Relaxed crystal structures

SrO (R-3m), relaxed in r2SCAN:
{"group": "R-3m", "cell": {"a": 3.579, "c": 27.622}, "sites": [["O", "3a", 0, 0, 0], ["O", "6c", 0, 0, 0.1121], ["Sr", "3b", 0, 0, 0.5], ["Sr", "6c", 0, 0, 0.2773]]}

SrO (P63/mmc), relaxed in r2SCAN:
{"group": "P6_3/mmc", "cell": {"a": 4.27, "c": 5.144}, "sites": [["Sr", "2c", "1/3", "2/3", 0.25], ["O", "2d", "1/3", "2/3", 0.75]]}
